Relaxed structures from a DFT study of the intrinsic stacking fault on (111) in a random zinc-blende GaAs0.5P0.5 alloy

They can include metastable forms and reference structures, such as a clean host or a free molecule. Learned potentials proposed many of the starting structures, and made any amorphous part.

The alloy (36 As, 72 Ga and 36 P atoms), relaxed in r2SCAN:
144
Lattice="11.7903 -6.8071 0 0 13.6142 0 1.965 1.1345 19.2859" pbc="T T T"
Ga 7.807 4.566 0.341
Ga 11.793 -2.279 0.367
Ga 7.804 -2.238 0.41
Ga 1.927 1.101 0.358
Ga 9.779 1.113 0.434
Ga 5.953 1.172 0.43
Ga 3.98 4.56 0.403
Ga 11.791 4.594 0.395
Ga 2.018 7.913 0.381
Ga 9.804 7.881 0.411
Ga 5.887 7.954 0.386
Ga 3.991 11.329 0.371
P 7.837 -2.259 2.781
As 11.782 -2.275 2.79
As 1.977 1.135 2.792
P 5.932 1.138 2.809
P 9.79 1.128 2.808
P 3.956 4.539 2.772
As 7.839 4.534 2.785
As 11.775 4.554 2.835
As 1.983 7.929 2.815
P 5.889 7.948 2.771
P 9.789 7.936 2.784
As 3.969 11.35 2.815
Ga 9.771 -1.119 3.543
Ga 7.841 9.085 3.521
Ga 11.733 -4.578 3.575
Ga 5.942 -1.095 3.636
Ga 7.856 2.238 3.641
Ga 11.74 2.23 3.628
Ga 3.997 2.3 3.564
Ga 2.022 5.623 3.593
Ga 5.853 5.705 3.563
Ga 9.788 5.724 3.644
Ga 3.984 9.064 3.655
Ga 1.988 12.476 3.681
As 11.788 -4.592 6.023
P 5.878 -1.114 6.027
As 9.8 -1.104 5.985
As 3.961 2.248 6.027
P 7.87 2.274 6.034
P 11.796 2.292 6.011
P 9.821 5.64 6.022
As 1.988 5.694 6.04
As 5.898 5.673 6.019
P 3.915 9.118 6.04
As 7.831 9.075 5.979
P 1.982 12.452 6.057
Ga 11.777 -2.276 6.808
Ga 7.803 -2.237 6.801
Ga 9.842 1.202 6.785
Ga 7.896 4.514 6.848
Ga 11.794 4.542 6.771
Ga 9.793 7.866 6.814
Ga 1.964 8.017 6.841
Ga 5.824 7.97 6.822
Ga 1.99 1.061 6.87
Ga 5.958 1.11 6.864
Ga 3.945 4.524 6.913
Ga 3.942 11.36 6.85
As 11.828 -2.269 9.247
As 7.822 -2.248 9.246
As 9.822 1.159 9.229
P 7.832 4.519 9.247
As 11.805 4.542 9.232
P 1.996 7.962 9.233
P 2.018 1.119 9.256
P 5.869 1.142 9.252
P 3.947 4.522 9.286
As 5.851 7.925 9.266
As 9.83 7.898 9.254
P 3.933 11.369 9.256
Ga 11.862 -4.585 10.021
Ga 9.827 -1.13 10.05
Ga 11.85 2.242 10.035
Ga 7.798 2.281 10.021
Ga 2.036 5.717 10.028
Ga 7.849 9.069 10.042
Ga 5.843 -1.088 10.084
Ga 3.933 2.279 10.056
Ga 5.89 5.614 10.079
Ga 9.77 5.602 10.09
Ga 3.884 9.131 10.077
Ga 2.011 12.503 10.063
P 3.944 2.27 12.441
P 1.986 12.478 12.439
As 11.824 -4.57 12.453
P 5.854 -1.116 12.46
As 9.81 -1.13 12.483
As 7.818 2.269 12.46
As 11.821 2.287 12.471
P 9.816 5.649 12.456
As 2.01 5.688 12.48
P 5.892 5.663 12.459
P 3.927 9.103 12.453
As 7.831 9.051 12.463
Ga 3.91 0.025 13.207
Ga 9.81 3.428 13.247
Ga 7.856 6.733 13.24
Ga 11.794 6.734 13.216
Ga 5.842 10.25 13.219
Ga 9.824 -3.433 13.263
Ga 7.794 -0.029 13.307
Ga 11.798 0.006 13.33
Ga 2.029 3.371 13.286
Ga 5.841 3.435 13.276
Ga 4.003 6.866 13.272
Ga 2.025 10.252 13.268
As 3.926 0.031 15.649
P 5.878 3.411 15.647
P 3.928 6.813 15.648
P 1.975 10.195 15.634
As 9.832 -3.39 15.692
P 7.867 0.003 15.683
P 11.802 0 15.69
P 1.993 3.425 15.659
As 9.813 3.369 15.685
As 7.833 6.776 15.689
As 11.799 6.799 15.665
As 5.878 10.214 15.666
Ga 11.854 -2.244 16.436
Ga 5.945 1.17 16.425
Ga 3.94 4.551 16.399
Ga 1.969 7.944 16.397
Ga 3.875 11.339 16.446
Ga 7.847 -2.215 16.514
Ga 9.836 1.068 16.499
Ga 1.963 1.207 16.496
Ga 7.805 4.489 16.52
Ga 11.84 4.491 16.451
Ga 5.84 7.916 16.509
Ga 9.813 7.932 16.534
As 3.96 4.541 18.84
As 1.963 7.954 18.848
P 7.873 -2.276 18.884
As 11.762 -2.287 18.879
P 1.938 1.147 18.87
P 9.814 1.13 18.889
As 5.934 1.152 18.864
P 7.853 4.535 18.892
As 11.782 4.539 18.88
P 5.923 7.935 18.882
P 9.8 7.947 18.901
As 3.939 11.352 18.874

The alloy (36 As, 72 Ga and 36 P atoms), relaxed in r2SCAN:
144
Lattice="11.7903 -6.8071 0 0 13.6142 0 -1.965 1.1345 19.2862" pbc="T T T"
Ga 7.809 4.567 0.347
Ga 3.984 -2.284 0.371
Ga 7.809 -2.239 0.414
Ga 1.92 1.102 0.361
Ga 9.78 1.108 0.43
Ga 5.95 1.175 0.428
Ga -0.002 4.526 0.366
Ga 3.976 4.56 0.397
Ga 2.011 7.912 0.386
Ga 9.804 7.88 0.411
Ga 5.89 7.955 0.383
Ga -0.005 11.398 0.39
As 3.963 -2.264 2.813
P 7.854 -2.262 2.786
As 1.968 1.139 2.797
P 5.935 1.141 2.805
P 9.799 1.122 2.803
As -0.012 4.531 2.791
P 3.951 4.537 2.764
As 7.849 4.539 2.794
As 1.974 7.926 2.823
P 5.898 7.947 2.765
P 9.795 7.937 2.787
As -0.02 11.36 2.829
Ga 7.851 -4.534 3.529
Ga 5.952 -1.101 3.609
Ga 9.783 -1.114 3.568
Ga -0.064 2.237 3.594
Ga 7.873 2.233 3.627
Ga 3.991 2.3 3.558
Ga 2.014 5.613 3.593
Ga 5.848 5.703 3.552
Ga -0.061 9.047 3.64
Ga 3.988 9.056 3.635
Ga 1.974 -1.137 3.678
Ga 9.802 5.735 3.662
P 5.893 -1.123 5.988
As 9.819 -1.097 6.022
As -0.015 2.231 6.048
As 3.947 2.249 6.02
P 7.899 2.265 6.012
As 1.972 5.679 6.04
As 5.889 5.669 6.002
P 9.843 5.66 6.046
P -0.013 9.114 6.029
P 3.918 9.104 6.012
As 7.849 9.069 5.991
P 1.959 12.455 6.052
Ga 3.938 -2.253 6.762
Ga 7.812 -2.238 6.796
Ga 5.969 1.111 6.781
Ga 7.904 4.515 6.782
Ga 1.95 8.011 6.785
Ga 5.834 7.967 6.807
Ga 0.004 11.35 6.847
Ga 1.971 1.063 6.87
Ga 9.848 1.203 6.858
Ga -0.009 4.53 6.893
Ga 3.935 4.528 6.913
Ga 9.804 7.875 6.892
As 7.893 -2.265 9.238
As 3.905 -2.246 9.22
As 5.9 1.144 9.226
P 9.862 1.152 9.243
As 7.878 4.534 9.24
As 1.929 7.934 9.241
As 5.899 7.912 9.248
P 9.861 -5.69 9.271
P 1.926 1.137 9.255
P 0.009 4.525 9.272
P 3.897 4.518 9.288
P -0.005 11.367 9.253
Ga 7.922 -4.575 10.028
Ga 9.892 -1.093 10.028
Ga 7.922 2.234 10.04
Ga 3.868 2.266 10.016
Ga 3.92 9.078 10.04
Ga 1.915 -1.096 10.071
Ga 5.898 -1.136 10.062
Ga -0.008 2.281 10.054
Ga 1.949 5.624 10.076
Ga 5.845 5.611 10.086
Ga 9.867 5.692 10.071
Ga -0.039 9.13 10.074
P 0.011 2.271 12.439
P 9.846 5.671 12.444
As 5.877 -1.133 12.492
As 9.867 -1.121 12.479
As 3.887 2.263 12.456
As 7.89 2.285 12.474
P 1.955 5.667 12.457
P 5.888 5.654 12.454
As 7.89 9.048 12.459
P 0 9.102 12.451
As 3.898 9.054 12.461
P 1.927 12.494 12.452
Ga -0.015 0.024 13.202
Ga 5.878 3.43 13.242
Ga 3.924 6.735 13.235
Ga 7.865 6.736 13.218
Ga 1.912 10.25 13.223
Ga 9.888 -3.436 13.288
Ga 3.862 -0.031 13.311
Ga 7.866 0.004 13.332
Ga 1.912 3.436 13.27
Ga 9.887 3.443 13.267
Ga 0.07 6.867 13.273
Ga 5.89 10.179 13.27
As 0.001 0.03 15.645
P 1.953 3.412 15.643
P 9.839 3.386 15.632
P 0.001 6.813 15.649
As 5.904 -3.391 15.698
P 9.857 -3.383 15.659
P 3.938 0.003 15.687
P 7.875 -0.001 15.692
As 5.885 3.369 15.681
As 3.906 6.778 15.686
As 7.873 6.798 15.665
As 1.952 10.215 15.67
Ga 7.927 -2.245 16.435
Ga 9.832 1.136 16.396
Ga 2.016 1.173 16.426
Ga 7.911 4.489 16.448
Ga 0.012 4.551 16.398
Ga -0.054 11.338 16.446
Ga 9.827 -5.601 16.494
Ga 3.919 -2.214 16.521
Ga 5.907 1.068 16.5
Ga 3.878 4.491 16.518
Ga 1.912 7.917 16.511
Ga 5.886 7.931 16.535
As 9.821 1.144 18.845
As 0.024 4.541 18.839
P 3.941 -2.272 18.891
As 7.83 -2.289 18.876
P 5.881 1.129 18.89
As 1.998 1.155 18.866
P 3.923 4.538 18.891
As 7.847 4.536 18.877
P 1.989 7.938 18.885
P 5.87 7.947 18.901
P 9.795 7.953 18.868
As 0.004 11.35 18.874

The alloy (36 As, 72 Ga and 36 P atoms), relaxed in r2SCAN:
144
Lattice="11.7903 -6.8071 0 0 13.6142 0 0 -2.269 19.286" pbc="T T T"
Ga 7.81 4.563 0.344
Ga 3.988 -2.288 0.376
Ga 7.805 -2.237 0.414
Ga 1.923 1.098 0.361
Ga 9.783 1.107 0.434
Ga 5.952 1.168 0.424
Ga 0 4.526 0.362
Ga 3.976 4.558 0.404
Ga 2.015 7.911 0.38
Ga 9.805 7.88 0.414
Ga 5.885 7.954 0.38
Ga 0.001 11.394 0.391
P 9.796 -5.675 2.787
As 3.966 -2.263 2.822
P 7.842 -2.255 2.786
As 11.78 -2.272 2.784
As 1.973 1.134 2.796
P 5.933 1.133 2.8
P 9.799 1.124 2.81
P 3.95 4.539 2.774
As 7.846 4.535 2.789
As 11.778 4.551 2.831
As 1.978 7.933 2.815
P 5.888 7.953 2.762
Ga 7.842 -4.529 3.512
Ga 5.853 5.711 3.548
Ga 11.736 -4.566 3.584
Ga 5.943 -1.097 3.639
Ga 9.779 -1.12 3.559
Ga 7.859 2.228 3.625
Ga 11.74 2.236 3.643
Ga 3.999 2.293 3.554
Ga 2.01 5.628 3.593
Ga 9.803 5.726 3.648
Ga 1.982 -1.139 3.689
Ga 3.98 9.062 3.654
As 7.833 -4.538 5.966
P 5.878 -1.116 6.032
As 9.814 -1.106 6.008
As 0.001 2.232 6.035
As 3.96 2.232 6.012
P 7.875 2.255 6.011
P 9.846 5.645 6.026
As 1.966 5.701 6.041
As 5.898 5.68 5.996
P 0.003 9.107 6.032
P 3.905 9.114 6.038
P 1.972 -1.161 6.066
Ga 9.796 -5.737 6.811
Ga 3.932 -2.257 6.84
Ga 7.809 -2.242 6.794
Ga 9.84 1.204 6.803
Ga 3.933 4.519 6.845
Ga 7.905 4.502 6.77
Ga 5.827 7.979 6.809
Ga 0.014 11.345 6.834
Ga 11.783 -2.275 6.881
Ga 1.985 1.063 6.872
Ga 5.962 1.113 6.865
Ga 1.956 8.017 6.862
As 9.855 -5.68 9.249
P 3.894 -2.254 9.237
As 7.844 -2.256 9.235
As 7.88 4.497 9.224
P 0.046 11.341 9.234
P 1.984 1.115 9.259
P 5.877 1.116 9.257
As 9.844 1.145 9.253
P 0.029 4.541 9.259
As 3.897 4.512 9.281
P 1.958 7.976 9.263
As 5.852 7.964 9.251
Ga 9.878 -1.167 10.03
Ga 1.961 -1.121 10.05
Ga 5.826 -1.125 10.021
Ga 0.072 2.295 10.03
Ga 9.896 5.624 10.027
Ga 5.899 5.662 10.035
Ga 7.857 -4.54 10.059
Ga 3.926 2.201 10.079
Ga 7.81 2.21 10.093
Ga 1.922 5.727 10.07
Ga 0.044 9.116 10.069
Ga 3.873 9.132 10.081
P 1.976 -1.133 12.438
P 1.964 5.7 12.448
P 0.02 9.082 12.442
As 7.845 -4.537 12.49
As 5.848 -1.135 12.46
As 9.853 -1.116 12.467
As 0.045 2.275 12.48
P 3.924 2.253 12.46
P 7.85 2.251 12.458
As 5.872 5.646 12.458
As 9.859 5.638 12.458
P 3.889 9.098 12.458
Ga 7.842 0.027 13.243
Ga 5.888 3.33 13.24
Ga 9.828 3.331 13.224
Ga 3.881 6.847 13.212
Ga 1.947 10.239 13.208
Ga 5.829 -3.431 13.309
Ga 9.834 -3.398 13.327
Ga 0.063 -0.037 13.292
Ga 3.873 0.029 13.28
Ga 2.037 3.462 13.268
Ga 7.86 6.775 13.269
Ga 0.06 6.851 13.26
P 1.965 3.412 15.644
P 0.012 6.795 15.627
As 1.964 10.246 15.649
P 5.903 -3.396 15.684
P 9.84 -3.401 15.687
P 0.029 0.022 15.663
P 3.915 0.009 15.651
As 7.849 -0.031 15.682
As 5.869 3.376 15.69
As 9.835 3.398 15.671
As 3.917 6.813 15.661
As 7.868 6.823 15.696
Ga 9.89 -5.645 16.436
Ga 3.981 -2.231 16.428
Ga 1.975 1.15 16.4
Ga 9.876 1.087 16.449
Ga 0.006 4.543 16.391
Ga 1.912 7.936 16.44
Ga 7.873 -2.333 16.496
Ga 5.841 1.089 16.522
Ga 3.875 4.515 16.507
Ga 7.849 4.531 16.539
Ga 5.883 7.999 16.516
Ga 0 11.418 16.5
As 11.788 -2.26 18.841
As 1.992 1.133 18.841
As 9.794 -5.694 18.879
As 3.965 -2.256 18.867
P 7.85 -2.276 18.886
P 5.887 1.13 18.895
As 9.816 1.13 18.879
P 3.955 4.529 18.881
P 7.834 4.541 18.904
P 11.762 4.545 18.872
As 1.974 7.945 18.87
P 5.907 7.936 18.886

The alloy (36 As, 72 Ga and 36 P atoms), relaxed in r2SCAN:
144
Lattice="11.7903 -6.8071 0 0 13.6142 0 -1.965 1.1345 19.2862" pbc="T T T"
Ga 7.814 4.568 0.342
Ga 3.984 -2.287 0.38
Ga 7.808 -2.236 0.417
Ga 1.926 1.097 0.368
Ga 9.78 1.11 0.436
Ga 5.95 1.175 0.427
Ga 0 4.523 0.367
Ga 3.977 4.558 0.411
Ga 2.015 7.906 0.382
Ga 9.809 7.88 0.405
Ga 5.89 7.954 0.386
Ga 0.001 11.394 0.399
As 3.958 -2.268 2.825
P 7.841 -2.252 2.789
As 1.974 1.13 2.804
P 5.927 1.143 2.804
P 9.788 1.13 2.812
As -0.018 4.531 2.792
P 3.951 4.541 2.781
As 7.852 4.544 2.789
As 1.975 7.923 2.817
P 9.797 7.94 2.78
P 5.893 7.952 2.769
As -0.016 11.351 2.84
Ga 7.85 -4.526 3.513
Ga 5.86 5.709 3.549
Ga 5.936 -1.092 3.617
Ga 9.775 -1.111 3.557
Ga -0.056 2.232 3.582
Ga 7.852 2.244 3.625
Ga 3.993 2.299 3.564
Ga 2.006 5.618 3.592
Ga 9.808 5.737 3.647
Ga -0.054 9.029 3.637
Ga 3.979 9.053 3.644
Ga 1.975 12.468 3.69
P 5.877 -1.115 5.988
As 9.807 -1.095 5.996
As 0.001 2.224 6.022
As 3.951 2.247 6.016
P 7.869 2.276 5.998
As 1.966 5.688 6.027
As 5.909 5.676 5.988
P 9.853 5.658 6.015
P -0.003 9.089 6.012
P 3.914 9.098 6.013
As 7.846 9.077 5.956
P 1.962 12.447 6.057
Ga 5.85 -3.365 6.748
Ga 9.82 -3.393 6.803
Ga 3.917 -0.064 6.827
Ga 7.796 0.037 6.778
Ga 5.946 3.385 6.845
Ga 9.83 3.399 6.754
Ga 7.922 6.779 6.791
Ga 3.948 6.866 6.814
Ga 1.951 10.202 6.813
Ga 1.969 3.4 6.88
Ga -0.008 6.876 6.857
Ga 0.009 13.54 6.871
As 5.864 -3.377 9.196
As 9.866 -3.395 9.243
P 3.895 0.001 9.215
As 7.841 0.024 9.221
P 5.876 3.394 9.23
As 9.851 3.406 9.215
P 0.02 6.819 9.249
As 7.882 6.785 9.241
P 1.944 10.221 9.216
P 0.04 -0.012 9.264
P 1.966 3.388 9.257
As 3.907 6.785 9.253
Ga 7.855 -4.521 10.032
Ga 5.83 -1.088 10.028
Ga 9.866 -1.084 10.041
Ga 3.921 2.256 9.981
Ga 7.82 2.314 10.029
Ga 3.87 9.101 10.009
Ga 1.976 12.468 10.044
Ga 0.061 2.232 10.066
Ga 1.909 5.627 10.066
Ga 5.894 5.612 10.074
Ga 9.9 5.691 10.083
Ga 0.049 9.052 10.063
As 3.9 2.262 12.442
As 3.894 9.057 12.447
P 1.944 12.482 12.445
As 5.87 -1.127 12.474
As 9.864 -1.119 12.497
P 0.02 2.261 12.456
As 7.879 2.302 12.474
P 1.947 5.661 12.458
P 5.894 5.652 12.455
P 9.854 5.672 12.459
P 0.019 9.089 12.453
As 7.877 9.054 12.47
Ga 0.001 0.013 13.208
Ga 3.922 6.735 13.223
Ga 7.866 6.737 13.226
Ga 1.919 10.246 13.238
Ga 9.887 -3.439 13.291
Ga 3.865 -0.029 13.315
Ga 7.856 0.013 13.324
Ga 1.921 3.429 13.272
Ga 5.875 3.435 13.263
Ga 9.895 3.437 13.257
Ga 0.072 6.863 13.292
Ga 5.879 10.189 13.272
As 0.006 0.025 15.65
P 1.956 3.411 15.646
P 9.84 3.382 15.627
As 5.896 -3.384 15.698
P 9.855 -3.385 15.663
P 3.937 0.006 15.69
P 7.868 0.003 15.685
As 5.88 3.374 15.696
P -0.002 6.81 15.662
As 3.905 6.78 15.678
As 7.873 6.802 15.672
As 1.952 10.214 15.68
Ga 7.924 -2.242 16.432
Ga 9.827 1.134 16.399
Ga 2.017 1.172 16.432
Ga 0.014 4.546 16.404
Ga 7.916 4.489 16.447
Ga -0.056 11.334 16.449
Ga 9.832 -5.604 16.498
Ga 3.916 -2.21 16.528
Ga 5.905 1.071 16.504
Ga 3.874 4.497 16.526
Ga 1.914 7.914 16.515
Ga 5.882 7.935 16.533
As 9.82 1.141 18.848
As 0.03 4.535 18.846
P 3.943 -2.273 18.897
As 7.83 -2.288 18.875
As 2.002 1.149 18.87
P 5.883 1.13 18.893
P 3.924 4.54 18.897
As 7.855 4.535 18.877
P 1.994 7.932 18.887
P 5.871 7.948 18.899
P 9.803 7.947 18.872
As 0.008 11.345 18.877

The alloy (36 As, 72 Ga and 36 P atoms), relaxed in r2SCAN:
144
Lattice="11.7903 -6.8071 0 0 13.6142 0 0 -2.269 19.2861" pbc="T T T"
Ga 7.811 4.57 0.345
Ga 3.986 -2.285 0.374
Ga 11.787 -2.28 0.37
Ga 7.805 -2.232 0.412
Ga 1.925 1.098 0.371
Ga 9.78 1.113 0.435
Ga 5.95 1.174 0.426
Ga 3.977 4.56 0.411
Ga 2.013 7.909 0.383
Ga 9.807 7.884 0.412
Ga 5.887 7.954 0.385
Ga 0.003 11.394 0.4
P 9.798 -5.675 2.785
As 3.964 -2.27 2.818
P 7.841 -2.251 2.784
As 11.773 -2.277 2.794
As 1.976 1.124 2.807
P 5.928 1.137 2.802
P 9.791 1.128 2.812
P 3.954 4.537 2.781
As 7.851 4.541 2.791
As 11.779 4.54 2.84
As 1.977 7.92 2.817
P 5.894 7.947 2.769
Ga 7.848 -4.523 3.507
Ga 11.738 -4.574 3.582
Ga 5.937 -1.095 3.623
Ga 9.773 -1.112 3.558
Ga 7.853 2.24 3.621
Ga 11.74 2.221 3.641
Ga 3.995 2.296 3.561
Ga 2.009 5.614 3.593
Ga 5.859 5.705 3.558
Ga 9.809 5.731 3.644
Ga 3.98 9.052 3.638
Ga 1.982 -1.153 3.69
As 7.839 -4.53 5.947
P 5.874 -1.115 5.999
As 9.803 -1.093 5.997
As 0.006 2.23 6.021
As 3.953 2.246 6.012
P 7.867 2.273 5.994
As 1.971 5.688 6.028
As 5.903 5.673 5.999
P 9.853 5.652 6.01
P 0.001 9.091 6.018
P 3.913 9.103 6.006
P 1.971 -1.172 6.057
Ga 5.843 -3.367 6.756
Ga 9.816 -3.394 6.795
Ga 0.015 -0.077 6.845
Ga 3.916 -0.057 6.84
Ga 7.794 0.04 6.787
Ga 9.825 3.39 6.755
Ga 7.924 6.788 6.771
Ga 3.944 6.881 6.818
Ga 1.958 10.199 6.828
Ga 11.784 0.066 6.851
Ga 1.981 3.4 6.884
Ga 5.947 3.373 6.851
As 5.855 -3.385 9.209
As 9.86 -3.401 9.234
P 0.052 -0.014 9.226
P 3.894 0.012 9.232
As 7.836 0.029 9.233
P 5.878 3.375 9.237
As 9.842 3.394 9.216
P 0.024 6.815 9.238
As 7.885 6.799 9.213
P 1.957 10.216 9.239
P 1.982 3.386 9.264
As 3.901 6.808 9.258
Ga 7.849 -4.519 10.04
Ga 1.971 -1.142 10.044
Ga 5.824 -1.096 10.03
Ga 9.869 -1.089 10.021
Ga 0.065 2.222 10.021
Ga 3.926 2.26 10.045
Ga 5.897 5.611 10.004
Ga 9.908 5.699 10.018
Ga 7.819 2.313 10.083
Ga 1.913 5.627 10.062
Ga 0.05 9.046 10.056
Ga 3.877 9.107 10.092
P 1.977 -1.136 12.442
P 3.927 2.265 12.446
As 5.869 5.639 12.445
P 0.022 9.068 12.442
As 7.835 -4.535 12.483
As 5.851 -1.13 12.474
As 9.849 -1.104 12.469
As 0.043 2.262 12.484
P 7.854 2.272 12.461
P 1.96 5.678 12.453
As 9.863 5.652 12.46
P 3.891 9.091 12.475
Ga 7.844 0.043 13.247
Ga 9.836 3.339 13.222
Ga 3.878 6.833 13.213
Ga 1.946 10.233 13.21
Ga 5.827 -3.43 13.32
Ga 9.83 -3.398 13.316
Ga 0.066 -0.041 13.309
Ga 3.873 0.037 13.275
Ga 5.887 3.334 13.25
Ga 2.035 3.449 13.279
Ga 0.063 6.842 13.27
Ga 7.855 6.776 13.265
P 3.913 0.012 15.649
P 0.013 6.788 15.635
P 5.903 -3.398 15.692
P 9.837 -3.402 15.68
P 0.031 0.017 15.676
As 7.849 -0.026 15.686
P 1.963 3.403 15.654
As 5.868 3.375 15.696
As 9.84 3.399 15.67
As 3.917 6.805 15.663
As 7.865 6.822 15.693
As 1.962 10.24 15.651
Ga 9.888 -5.645 16.433
Ga 3.978 -2.23 16.426
Ga 1.976 1.146 16.414
Ga 0.004 4.537 16.396
Ga 1.914 7.931 16.444
Ga 7.874 -2.33 16.496
Ga 5.839 1.089 16.526
Ga 9.879 1.089 16.451
Ga 3.873 4.511 16.515
Ga 7.85 4.531 16.537
Ga 5.881 7.996 16.519
Ga 0.003 11.414 16.509
As 11.784 -2.259 18.846
As 9.793 -5.688 18.876
As 3.965 -2.251 18.865
P 7.849 -2.269 18.887
As 1.992 1.136 18.854
P 5.888 1.136 18.898
As 9.817 1.136 18.881
P 3.955 4.531 18.887
P 7.836 4.547 18.903
P 11.765 4.546 18.881
As 1.974 7.945 18.873
P 5.906 7.938 18.89

The alloy (36 As, 72 Ga and 36 P atoms), relaxed in r2SCAN:
144
Lattice="11.7903 -6.8071 0 0 13.6142 0 1.965 1.1345 19.2862" pbc="T T T"
Ga 7.809 4.569 0.343
Ga 11.787 -2.282 0.373
Ga 7.803 -2.236 0.415
Ga 1.926 1.097 0.37
Ga 9.778 1.112 0.438
Ga 5.948 1.172 0.424
Ga 3.976 4.557 0.407
Ga 11.792 4.588 0.404
Ga 2.013 7.908 0.382
Ga 9.805 7.883 0.412
Ga 5.887 7.952 0.38
Ga 3.984 11.326 0.375
P 7.84 -2.253 2.788
As 11.777 -2.274 2.797
As 1.979 1.13 2.805
P 5.931 1.139 2.801
P 9.791 1.132 2.813
P 3.956 4.538 2.778
As 7.853 4.543 2.789
As 11.781 4.547 2.844
As 1.98 7.925 2.816
P 5.896 7.95 2.764
P 9.797 7.943 2.786
As 3.964 11.346 2.819
Ga 7.847 9.089 3.516
Ga 11.738 -4.574 3.584
Ga 5.936 -1.094 3.621
Ga 9.773 -1.11 3.553
Ga 7.852 2.243 3.626
Ga 11.74 2.225 3.637
Ga 3.999 2.296 3.561
Ga 2.014 5.619 3.591
Ga 5.861 5.708 3.551
Ga 9.808 5.737 3.642
Ga 3.985 9.053 3.639
Ga 1.985 12.469 3.694
As 11.793 -4.585 6.022
P 5.871 -1.117 5.996
As 9.798 -1.095 5.988
As 3.958 2.24 6.013
P 7.862 2.275 6.001
P 11.79 2.286 6.012
As 1.976 5.689 6.026
As 5.905 5.676 5.991
P 9.849 5.656 6.007
P 3.92 9.101 6.008
As 7.834 9.077 5.962
P 1.974 12.447 6.063
Ga 9.824 3.398 6.748
Ga 9.815 -3.394 6.791
Ga 7.788 0.035 6.782
Ga 11.779 0.063 6.833
Ga 7.92 6.777 6.79
Ga 3.954 6.879 6.823
Ga 1.963 10.198 6.812
Ga 5.842 10.254 6.77
Ga 3.923 -0.06 6.856
Ga 1.982 3.395 6.869
Ga 5.941 3.386 6.854
Ga 11.799 6.722 6.854
As 9.86 -3.397 9.227
As 7.83 0.02 9.226
P 11.808 0.003 9.215
P 1.985 3.382 9.242
P 5.87 3.398 9.242
As 9.841 3.406 9.207
As 7.879 6.78 9.239
P 11.83 6.778 9.239
P 1.965 10.213 9.214
As 5.853 10.242 9.227
P 3.906 0.008 9.256
As 3.915 6.804 9.266
Ga 11.86 -4.586 9.992
Ga 9.865 -1.083 10.018
Ga 11.844 2.239 10
Ga 3.928 2.269 10.043
Ga 7.812 2.312 10.03
Ga 1.912 5.626 10.019
Ga 7.851 9.087 10.023
Ga 1.972 12.458 10.036
Ga 5.838 -1.09 10.096
Ga 5.891 5.616 10.089
Ga 9.9 5.691 10.08
Ga 3.871 9.103 10.09
As 11.823 -4.574 12.442
P 3.942 2.271 12.442
P 1.982 12.469 12.43
P 5.859 -1.117 12.477
As 9.813 -1.123 12.468
As 7.823 2.28 12.475
As 11.821 2.285 12.454
As 1.987 5.668 12.482
P 5.89 5.662 12.474
P 9.839 5.667 12.458
P 3.927 9.099 12.47
As 7.827 9.056 12.458
Ga 3.907 0.022 13.202
Ga 9.822 3.44 13.245
Ga 7.864 6.737 13.237
Ga 11.807 6.738 13.234
Ga 5.842 10.248 13.234
Ga 9.826 -3.429 13.253
Ga 7.801 -0.023 13.311
Ga 11.792 0.007 13.336
Ga 2.022 3.36 13.298
Ga 5.839 3.434 13.287
Ga 3.99 6.857 13.27
Ga 2.02 10.248 13.271
As 3.925 0.029 15.646
P 3.923 6.808 15.649
P 1.973 10.194 15.636
As 9.834 -3.385 15.686
P 7.872 0.005 15.686
P 11.801 0.004 15.693
P 1.993 3.42 15.668
P 5.879 3.411 15.656
As 9.819 3.376 15.685
As 7.839 6.779 15.687
As 11.808 6.803 15.678
As 5.881 10.213 15.677
Ga 11.854 -2.242 16.436
Ga 5.944 1.168 16.425
Ga 3.938 4.549 16.408
Ga 1.968 7.943 16.401
Ga 3.874 11.337 16.446
Ga 7.85 -2.213 16.519
Ga 9.836 1.074 16.502
Ga 1.969 1.206 16.511
Ga 7.807 4.493 16.52
Ga 11.843 4.493 16.457
Ga 5.838 7.911 16.508
Ga 9.816 7.938 16.533
As 3.954 4.536 18.85
P 7.871 -2.275 18.889
As 11.757 -2.287 18.879
P 1.938 1.142 18.882
As 5.928 1.148 18.864
P 9.811 1.131 18.892
P 7.852 4.537 18.893
As 11.781 4.538 18.885
As 1.957 7.949 18.851
P 5.919 7.93 18.882
P 9.8 7.949 18.899
As 3.935 11.347 18.874
